Relaxed point defects in Mg3B2N4 (I213)

Each is one defect in a periodic cell, named by the atoms that it adds and removes. Nearby atoms may have rearranged, and its site needn't be the most stable one. Unless it was free, the lattice is the bulk crystal's, which may come from another functional.

Zn in place of one Mg atom (B16Mg23N32Zn), loosely relaxed in r2SCAN:
72
Lattice="-7.6902 -7.6902 0 -7.6902 0 -7.6902 0 -7.6902 -7.6902" pbc="T T T"
N -14.919 -14.912 -14.917
B -14.143 -14.141 -14.142
N -9.71 -9.517 -13.556
Mg -8.694 -7.689 -13.462
N -13.359 -13.365 -13.36
B -8.933 -10.301 -12.776
B -6.455 -8.934 -12.78
Mg -11.536 -9.62 -12.538
N -8.155 -11.074 -12.003
N -7.232 -8.164 -12.005
Mg -9.594 -12.547 -11.531
Mg -5.784 -6.696 -11.531
N -11.078 -11.092 -11.081
N -12.002 -8.155 -11.077
N -4.312 -8.144 -11.069
Mg -7.69 -9.62 -10.536
B -10.303 -10.314 -10.311
B -12.777 -8.929 -10.304
B -5.084 -8.926 -10.299
N -9.525 -13.555 -9.7
N -9.522 -5.861 -9.721
N -5.867 -5.668 -9.707
Mg -12.539 -11.531 -9.61
Mg -10.532 -7.696 -9.614
Mg -2.85 -7.695 -9.604
N -13.559 -9.709 -9.524
N -5.862 -9.711 -9.521
N -9.524 -9.529 -9.534
B -10.302 -12.768 -8.922
B -12.777 -6.456 -8.931
B -5.087 -6.451 -8.927
B -10.301 -5.086 -8.933
Mg -7.69 -13.448 -8.691
Mg -7.699 -5.781 -8.695
N -11.076 -11.991 -8.15
N -12.006 -7.238 -8.162
N -4.312 -7.222 -8.151
N -11.074 -4.315 -8.154
Mg -9.612 -10.517 -7.698
Mg -13.467 -8.693 -7.696
Mg -5.763 -8.697 -7.698
Mg -9.617 -2.853 -7.687
N -8.162 -11.99 -7.228
N -7.216 -7.235 -7.232
N -8.158 -4.32 -7.226
Mg -11.529 -5.793 -6.703
Mg -3.845 -5.766 -6.694
B -8.935 -12.767 -6.455
B -8.921 -5.102 -6.452
B -6.451 -6.455 -6.449
N -5.674 -9.712 -5.864
N -9.7 -9.496 -5.865
N -5.673 -2.024 -5.871
Mg -6.691 -11.536 -5.779
Zn -8.691 -7.689 -5.772
Mg -6.691 -3.855 -5.765
N -9.703 -5.886 -5.669
N -2.023 -5.86 -5.674
N -5.668 -5.671 -5.675
B -8.919 -10.283 -5.084
B -6.455 -8.927 -5.091
Mg -3.845 -1.901 -4.846
N -8.155 -11.064 -4.312
N -7.223 -8.149 -4.307
Mg -1.926 -4.839 -3.852
Mg -5.774 -6.685 -3.844
N -3.38 -3.375 -3.389
Mg -7.697 -9.602 -2.842
B -2.608 -2.604 -2.609
N -5.866 -5.672 -2.019
Mg -4.847 -3.847 -1.928
N -1.828 -1.829 -1.824

Zn in place of one Mg atom (B16Mg23N32Zn, charge +2), loosely relaxed in r2SCAN:
72
Lattice="-7.6902 -7.6902 0 -7.6902 0 -7.6902 0 -7.6902 -7.6902" pbc="T T T"
N -14.929 -14.922 -14.931
B -14.153 -14.169 -14.14
N -9.683 -9.534 -13.555
Mg -8.696 -7.687 -13.461
N -13.366 -13.404 -13.351
B -8.907 -10.312 -12.77
B -6.465 -8.905 -12.781
Mg -11.467 -9.663 -12.519
N -8.139 -11.102 -12.009
N -7.243 -8.155 -11.991
Mg -9.594 -12.543 -11.517
Mg -5.782 -6.707 -11.533
N -11.057 -11.086 -11.058
N -12.075 -8.172 -11.131
N -4.306 -8.135 -11.048
Mg -7.694 -9.618 -10.546
B -10.287 -10.303 -10.287
B -12.834 -8.94 -10.34
B -5.094 -8.917 -10.297
N -9.57 -5.837 -9.758
N -9.523 -13.577 -9.702
Mg -10.554 -7.697 -9.654
N -5.908 -5.659 -9.688
Mg -12.507 -11.529 -9.614
Mg -2.867 -7.689 -9.571
N -13.604 -9.715 -9.542
N -5.874 -9.701 -9.519
N -9.519 -9.496 -9.524
B -10.29 -12.769 -8.939
B -12.783 -6.462 -8.931
B -5.146 -6.438 -8.887
Mg -7.762 -5.506 -8.926
B -10.352 -5.079 -8.95
Mg -7.695 -13.453 -8.682
N -11.061 -11.987 -8.168
N -11.993 -7.24 -8.181
N -4.389 -7.205 -8.094
N -11.099 -4.312 -8.149
Mg -9.606 -10.524 -7.706
Mg -5.624 -8.814 -7.701
Mg -13.458 -8.674 -7.695
Mg -9.672 -2.865 -7.651
N -8.106 -4.386 -7.254
N -8.144 -11.966 -7.22
Mg -11.582 -5.762 -6.71
Mg -3.782 -5.716 -6.708
N -7.087 -7.473 -6.576
B -8.912 -12.756 -6.459
B -8.897 -5.135 -6.479
B -6.302 -6.398 -6.199
N -5.527 -9.889 -5.918
N -5.678 -1.982 -5.88
Mg -6.676 -11.607 -5.762
N -9.73 -9.516 -5.846
Zn -9.102 -7.69 -5.789
Mg -6.673 -3.78 -5.775
N -9.733 -5.856 -5.691
N -1.999 -5.843 -5.674
N -5.533 -5.498 -5.621
B -6.292 -8.99 -5.333
B -8.894 -10.239 -5.06
N -7.079 -7.92 -4.946
Mg -3.89 -1.926 -4.832
N -8.104 -10.99 -4.285
Mg -1.973 -4.821 -3.888
Mg -5.628 -6.57 -3.833
N -3.409 -3.379 -3.39
Mg -7.761 -9.854 -2.628
B -2.661 -2.611 -2.591
N -5.874 -5.678 -2.019
Mg -4.885 -3.843 -1.924
N -1.877 -1.854 -1.783

Zn in place of one Mg atom (B16Mg23N32Zn, charge +1, atomic moments summing to 0.7 μB), loosely relaxed in r2SCAN:
72
Lattice="-7.6902 -7.6902 0 -7.6902 0 -7.6902 0 -7.6902 -7.6902" pbc="T T T"
N -14.923 -14.913 -14.919
B -14.141 -14.152 -14.141
N -9.702 -9.524 -13.565
Mg -8.695 -7.687 -13.461
N -13.351 -13.379 -13.361
B -8.929 -10.309 -12.782
B -6.455 -8.924 -12.779
Mg -11.511 -9.628 -12.543
N -8.159 -11.092 -12.011
N -7.239 -8.165 -12.002
Mg -9.6 -12.553 -11.524
Mg -5.797 -6.697 -11.531
N -11.086 -11.095 -11.084
N -12.043 -8.164 -11.101
N -4.319 -8.135 -11.058
Mg -7.7 -9.627 -10.548
B -10.311 -10.315 -10.313
B -12.806 -8.937 -10.311
B -5.095 -8.923 -10.301
N -9.538 -13.556 -9.694
N -9.53 -5.871 -9.716
N -5.894 -5.671 -9.699
Mg -12.554 -11.531 -9.615
Mg -10.549 -7.699 -9.632
Mg -2.859 -7.693 -9.598
N -13.589 -9.709 -9.53
N -5.872 -9.712 -9.524
N -9.535 -9.523 -9.539
B -10.312 -12.761 -8.921
B -12.786 -6.458 -8.931
B -5.114 -6.447 -8.919
B -10.309 -5.091 -8.93
Mg -7.702 -13.448 -8.679
Mg -7.717 -5.745 -8.716
N -12.009 -7.244 -8.174
N -11.087 -11.984 -8.149
N -4.352 -7.218 -8.126
N -11.074 -4.317 -8.148
Mg -9.617 -10.515 -7.704
Mg -5.723 -8.75 -7.702
Mg -13.472 -8.689 -7.698
Mg -9.62 -2.851 -7.693
N -8.168 -11.976 -7.221
N -7.181 -7.24 -7.154
N -8.141 -4.321 -7.226
Mg -11.538 -5.802 -6.711
Mg -3.821 -5.752 -6.686
B -8.905 -5.103 -6.462
B -8.935 -12.763 -6.449
B -6.398 -6.427 -6.397
N -5.64 -9.755 -5.891
N -5.666 -2.007 -5.871
Mg -6.685 -11.567 -5.778
N -9.677 -9.461 -5.842
Zn -8.715 -7.69 -5.767
Mg -6.683 -3.82 -5.764
N -9.68 -5.918 -5.697
N -2.018 -5.857 -5.667
N -5.637 -5.627 -5.647
B -8.905 -10.279 -5.079
B -6.402 -8.953 -5.142
Mg -3.851 -1.895 -4.832
N -7.185 -8.141 -4.387
N -8.141 -11.06 -4.313
Mg -5.728 -6.638 -3.835
Mg -1.925 -4.842 -3.847
N -3.382 -3.377 -3.391
Mg -7.716 -9.631 -2.827
B -2.616 -2.602 -2.609
N -5.874 -5.668 -2.016
Mg -4.848 -3.845 -1.926
N -1.837 -1.824 -1.824
